Relaxed structures from a DFT study of AlH(acac) adsorbed on Ni(111)

They can include metastable forms and reference structures, such as a clean host or a free molecule. Learned potentials proposed many of the starting structures, and made any amorphous part.

A slab (AlC5H8Ni64O2, net moment 38.1 μB), relaxed in rev-vdW-DF2 with the first 32 atoms held:
80
Lattice="9.8909 0 0 -4.9455 8.5658 0 0 0 25" pbc="T T F"
Ni 0 0 6
Ni 2.473 0 6
Ni 4.946 0 6
Ni 7.418 0 6
Ni -1.236 2.141 6
Ni 1.236 2.141 6
Ni 3.709 2.141 6
Ni 6.182 2.141 6
Ni -2.473 4.283 6
Ni 0 4.283 6
Ni 2.473 4.283 6
Ni 4.946 4.283 6
Ni -3.709 6.424 6
Ni -1.236 6.424 6
Ni 1.236 6.424 6
Ni 3.709 6.424 6
Ni 0 1.428 8.019
Ni 2.473 1.428 8.019
Ni 4.946 1.428 8.019
Ni 7.418 1.428 8.019
Ni -1.236 3.569 8.019
Ni 1.236 3.569 8.019
Ni 3.709 3.569 8.019
Ni 6.182 3.569 8.019
Ni -2.473 5.71 8.019
Ni 0 5.71 8.019
Ni 2.473 5.71 8.019
Ni 4.946 5.71 8.019
Ni -3.709 7.852 8.019
Ni -1.236 7.852 8.019
Ni 1.236 7.852 8.019
Ni 3.709 7.852 8.019
Ni 1.244 0.721 10.043
Ni 6.182 0.71 10.028
Ni 8.653 0.706 10.025
Ni 0.024 2.833 10.04
Ni 4.93 2.845 10.047
Ni 7.424 2.855 10.024
Ni -1.235 5.004 9.998
Ni 1.254 5 10.043
Ni 3.72 4.998 10.004
Ni 6.191 4.996 10.018
Ni -2.456 7.145 10.028
Ni 4.955 7.138 10.019
Ni 3.717 0.724 10.05
Ni 2.469 2.837 10.05
Ni 0.019 7.128 10.065
Ni 2.462 7.126 10.058
Ni -0.04 4.269 11.947
Ni 4.942 0.022 12.034
Ni 7.416 0.009 12.032
Ni 6.186 2.141 12.019
Ni 8.637 2.135 12.011
Ni -2.46 4.282 12.021
Ni 2.567 4.282 11.984
Ni 5.007 4.297 11.996
Ni -3.694 6.428 12.023
Ni -1.245 6.413 12.033
Ni 3.747 6.449 12.005
Ni -2.463 8.546 12.013
Ni 4.937 8.554 12.009
Ni 1.204 2.102 12.201
Ni 3.693 2.166 12.207
Ni 1.233 6.45 12.225
H 1.32 6.532 13.836
Al 1.169 4.764 13.895
O 2.872 4.105 14.044
C 3.111 2.726 14.074
C 1.888 1.904 14.235
H 2.074 0.833 14.378
H 5.169 2.971 14.707
C 0.687 2.362 14.833
H 4.527 1.316 14.927
H 8.559 1.669 14.969
C 4.28 2.386 14.98
H -0.109 0.362 15.054
O 0.411 3.633 15.07
C -0.334 1.396 15.346
H 3.999 2.636 16.022
H -0.366 1.473 16.446

A slab (AlC5H8Ni64O2, net moment 38.5 μB), relaxed in rev-vdW-DF2 with the first 32 atoms held:
80
Lattice="9.8909 0 0 -4.9455 8.5658 0 0 0 25" pbc="T T F"
Ni 0 0 6
Ni 2.473 0 6
Ni 4.946 0 6
Ni 7.418 0 6
Ni -1.236 2.141 6
Ni 1.236 2.141 6
Ni 3.709 2.141 6
Ni 6.182 2.141 6
Ni -2.473 4.283 6
Ni 0 4.283 6
Ni 2.473 4.283 6
Ni 4.946 4.283 6
Ni -3.709 6.424 6
Ni -1.236 6.424 6
Ni 1.236 6.424 6
Ni 3.709 6.424 6
Ni 0 1.428 8.019
Ni 2.473 1.428 8.019
Ni 4.946 1.428 8.019
Ni 7.418 1.428 8.019
Ni -1.236 3.569 8.019
Ni 1.236 3.569 8.019
Ni 3.709 3.569 8.019
Ni 6.182 3.569 8.019
Ni -2.473 5.71 8.019
Ni 0 5.71 8.019
Ni 2.473 5.71 8.019
Ni 4.946 5.71 8.019
Ni -3.709 7.852 8.019
Ni -1.236 7.852 8.019
Ni 1.236 7.852 8.019
Ni 3.709 7.852 8.019
Ni 1.247 0.71 10.035
Ni 6.171 0.701 10.038
Ni 8.66 0.717 10.02
Ni 2.479 2.848 10.035
Ni 0.004 2.852 10.037
Ni 4.945 2.851 10.021
Ni 7.431 2.852 10.014
Ni -1.229 5 10.036
Ni 1.238 4.997 10.036
Ni 3.712 4.994 10.034
Ni 6.187 4.992 10.032
Ni -2.466 7.136 10.037
Ni 2.474 7.135 10.026
Ni 4.949 7.136 10.031
Ni 3.721 0.706 10.052
Ni 0.004 7.144 10.052
Ni -1.236 2.14 12.042
Ni 1.236 2.138 12.036
Ni 3.708 2.155 12.029
Ni 6.197 2.167 11.987
Ni -2.469 4.278 12.026
Ni 0.003 4.274 12.037
Ni 2.477 4.278 12.033
Ni 4.949 4.283 12.029
Ni -1.245 6.401 12.042
Ni 1.253 6.404 12.031
Ni 3.716 6.421 12.031
Ni 6.178 6.415 12.035
Ni -4.944 8.562 12.026
Ni -2.493 8.561 12.04
Ni 2.5 8.56 12.007
Ni -0.033 8.535 12.167
H -0.322 8.325 13.681
Al 6.135 0.793 13.954
O 7.329 0.001 15.083
O 5.78 2.174 15.095
H 6.56 4.771 15.115
H -4.799 8.454 15.09
C 8.208 0.749 15.687
C 6.774 2.758 15.698
C 9.49 0.072 16.035
C 7.993 2.11 15.953
C 6.553 4.188 16.057
H -1.102 2.675 16.435
H 5.555 4.314 16.498
H 4.341 7.652 16.476
H 0.229 0.673 16.701
H -2.564 4.582 16.725

A slab (AlC5H8Ni64O2, net moment 38.5 μB), relaxed in rev-vdW-DF2 with the first 32 atoms held:
80
Lattice="9.8909 0 0 -4.9455 8.5658 0 0 0 25" pbc="T T F"
Ni 0 0 6
Ni 2.473 0 6
Ni 4.946 0 6
Ni 7.418 0 6
Ni -1.236 2.141 6
Ni 1.236 2.141 6
Ni 3.709 2.141 6
Ni 6.182 2.141 6
Ni -2.473 4.283 6
Ni 0 4.283 6
Ni 2.473 4.283 6
Ni 4.946 4.283 6
Ni -3.709 6.424 6
Ni -1.236 6.424 6
Ni 1.236 6.424 6
Ni 3.709 6.424 6
Ni 0 1.428 8.019
Ni 2.473 1.428 8.019
Ni 4.946 1.428 8.019
Ni 7.418 1.428 8.019
Ni -1.236 3.569 8.019
Ni 1.236 3.569 8.019
Ni 3.709 3.569 8.019
Ni 6.182 3.569 8.019
Ni -2.473 5.71 8.019
Ni 0 5.71 8.019
Ni 2.473 5.71 8.019
Ni 4.946 5.71 8.019
Ni -3.709 7.852 8.019
Ni -1.236 7.852 8.019
Ni 1.236 7.852 8.019
Ni 3.709 7.852 8.019
Ni 1.248 0.709 10.017
Ni 3.713 0.71 10.037
Ni 6.188 0.707 10.035
Ni 8.655 0.708 10.023
Ni 0.005 2.85 10.032
Ni 2.48 2.858 10.036
Ni 4.947 2.856 10.035
Ni 7.421 2.852 10.034
Ni -1.233 4.994 10.031
Ni 1.243 4.995 10.037
Ni 6.183 4.992 10.023
Ni -2.466 7.141 10.018
Ni 0.011 7.135 10.035
Ni 4.935 7.125 10.038
Ni 3.713 5.003 10.053
Ni 2.484 7.13 10.052
Ni 0.015 0.021 11.995
Ni 7.416 0.014 12.03
Ni -1.232 2.14 12.03
Ni 1.24 2.136 12.026
Ni 3.712 2.133 12.037
Ni 6.185 2.137 12.033
Ni -2.465 4.278 12.03
Ni -0.003 4.274 12.035
Ni 2.464 4.259 12.042
Ni 4.963 4.264 12.031
Ni -3.678 6.416 11.998
Ni -1.234 6.42 12.025
Ni 1.216 6.419 12.041
Ni -2.471 8.561 12.044
Ni -0.001 8.563 12.036
Ni 3.675 6.397 12.169
H 3.376 6.212 13.685
Al 4.946 7.153 13.954
H 0.753 2.519 15.095
H -1.128 5.932 15.086
O 6.074 6.269 15.084
O 4.708 8.562 15.091
C 0.805 0.498 15.688
C -2.878 6.943 15.683
C -2.979 8.319 15.943
C 0.704 1.944 16.04
C -1.656 6.164 16.032
H 2.808 0.253 16.42
H -0.278 2.154 16.486
H -1.94 5.2 16.477
H 1.511 2.276 16.702
H -0.977 6.713 16.694

A slab (AlC5H8Ni64O2, net moment 38.5 μB), relaxed in rev-vdW-DF2 with the first 32 atoms held:
80
Lattice="9.8909 0 0 -4.9455 8.5658 0 0 0 25" pbc="T T F"
Ni 0 0 6
Ni 2.473 0 6
Ni 4.946 0 6
Ni 7.418 0 6
Ni -1.236 2.141 6
Ni 1.236 2.141 6
Ni 3.709 2.141 6
Ni 6.182 2.141 6
Ni -2.473 4.283 6
Ni 0 4.283 6
Ni 2.473 4.283 6
Ni 4.946 4.283 6
Ni -3.709 6.424 6
Ni -1.236 6.424 6
Ni 1.236 6.424 6
Ni 3.709 6.424 6
Ni 0 1.428 8.019
Ni 2.473 1.428 8.019
Ni 4.946 1.428 8.019
Ni 7.418 1.428 8.019
Ni -1.236 3.569 8.019
Ni 1.236 3.569 8.019
Ni 3.709 3.569 8.019
Ni 6.182 3.569 8.019
Ni -2.473 5.71 8.019
Ni 0 5.71 8.019
Ni 2.473 5.71 8.019
Ni 4.946 5.71 8.019
Ni -3.709 7.852 8.019
Ni -1.236 7.852 8.019
Ni 1.236 7.852 8.019
Ni 3.709 7.852 8.019
Ni 1.242 0.73 10.038
Ni 3.714 0.715 10.023
Ni 6.187 0.713 10.034
Ni 8.66 0.716 10.023
Ni 4.946 2.854 10.035
Ni 7.427 2.854 10.035
Ni -1.228 4.989 10.035
Ni 1.242 4.992 10.037
Ni 3.71 4.989 10.036
Ni 6.187 4.995 10.037
Ni -2.472 7.13 10.017
Ni 0.004 7.136 10.031
Ni 2.48 7.136 10.032
Ni 4.955 7.13 10.018
Ni 0.013 2.849 10.052
Ni 2.469 2.849 10.053
Ni 3.734 2.136 12.031
Ni 6.188 2.141 12.033
Ni 8.642 2.137 12.03
Ni -2.471 4.285 12.036
Ni -0.005 4.303 12.041
Ni 2.489 4.302 12.042
Ni 4.954 4.285 12.036
Ni -3.704 6.425 12.044
Ni -1.231 6.424 12.025
Ni 1.243 6.432 12.035
Ni 3.716 6.424 12.026
Ni -2.45 8.543 11.997
Ni 4.935 8.542 11.996
Ni 0.008 8.562 12.03
Ni 2.476 8.562 12.03
Ni 1.243 2.184 12.169
H 1.251 2.537 13.685
Al 1.234 0.706 13.954
O -0.098 0.194 15.092
O 2.57 0.184 15.082
H -0.719 6.603 15.08
H 3.177 6.625 15.098
C -2.477 7.598 15.681
C 4.946 7.606 15.689
C -3.713 6.985 15.942
C -1.184 6.942 16.027
C 3.65 6.958 16.042
H 6.176 6.007 16.418
H -0.497 7.677 16.47
H 2.971 7.697 16.491
H -1.311 6.079 16.69
H 3.775 6.093 16.703

A slab (AlC5H8Ni64O2, net moment 37.9 μB), relaxed in rev-vdW-DF2 with the first 32 atoms held:
80
Lattice="9.8909 0 0 -4.9455 8.5658 0 0 0 25" pbc="T T F"
Ni 0 0 6
Ni 2.473 0 6
Ni 4.946 0 6
Ni 7.418 0 6
Ni -1.236 2.141 6
Ni 1.236 2.141 6
Ni 3.709 2.141 6
Ni 6.182 2.141 6
Ni -2.473 4.283 6
Ni 0 4.283 6
Ni 2.473 4.283 6
Ni 4.946 4.283 6
Ni -3.709 6.424 6
Ni -1.236 6.424 6
Ni 1.236 6.424 6
Ni 3.709 6.424 6
Ni 0 1.428 8.019
Ni 2.473 1.428 8.019
Ni 4.946 1.428 8.019
Ni 7.418 1.428 8.019
Ni -1.236 3.569 8.019
Ni 1.236 3.569 8.019
Ni 3.709 3.569 8.019
Ni 6.182 3.569 8.019
Ni -2.473 5.71 8.019
Ni 0 5.71 8.019
Ni 2.473 5.71 8.019
Ni 4.946 5.71 8.019
Ni -3.709 7.852 8.019
Ni -1.236 7.852 8.019
Ni 1.236 7.852 8.019
Ni 3.709 7.852 8.019
Ni 1.234 0.708 10.022
Ni 3.714 0.72 10.047
Ni 8.654 0.713 10.029
Ni 4.943 2.809 10.022
Ni 0.002 2.854 10.027
Ni -1.228 4.994 10.025
Ni 1.24 4.996 10.023
Ni 3.693 5.015 10.006
Ni 6.211 5.012 9.97
Ni -2.465 7.142 10.023
Ni 0.014 7.147 10.035
Ni 6.191 0.719 10.058
Ni 2.505 2.838 10.065
Ni 7.387 2.842 10.07
Ni 2.49 7.132 10.076
Ni 4.932 7.125 10.062
Ni 4.981 4.29 11.818
Ni -0.003 0.011 12.026
Ni 7.424 0.015 12.037
Ni 1.217 2.139 12.009
Ni 8.648 2.147 12.024
Ni -2.457 4.303 12.01
Ni 0 4.284 12.025
Ni 2.456 4.284 12.004
Ni -3.686 6.425 12.014
Ni -1.231 6.427 12.027
Ni 1.226 6.423 12.037
Ni -2.484 8.558 12.006
Ni 0.006 8.551 12.022
Ni 3.693 2.141 12.272
Ni 6.155 2.198 12.27
Ni 3.721 6.43 12.272
Al 4.226 4.774 13.917
H 3.784 6.484 13.894
C 4.831 1.88 14.12
H 5.022 0.817 14.316
C 3.441 2.283 14.354
C 5.951 2.759 14.419
H 2.708 0.254 14.629
O 5.755 4.064 14.614
H 1.455 1.533 14.71
O 3.126 3.557 14.655
H 7.361 1.161 14.828
H 8.052 2.815 14.867
C 2.496 1.28 14.963
C 7.169 2.206 15.108
H 2.6 1.33 16.063
H 7.004 2.264 16.201
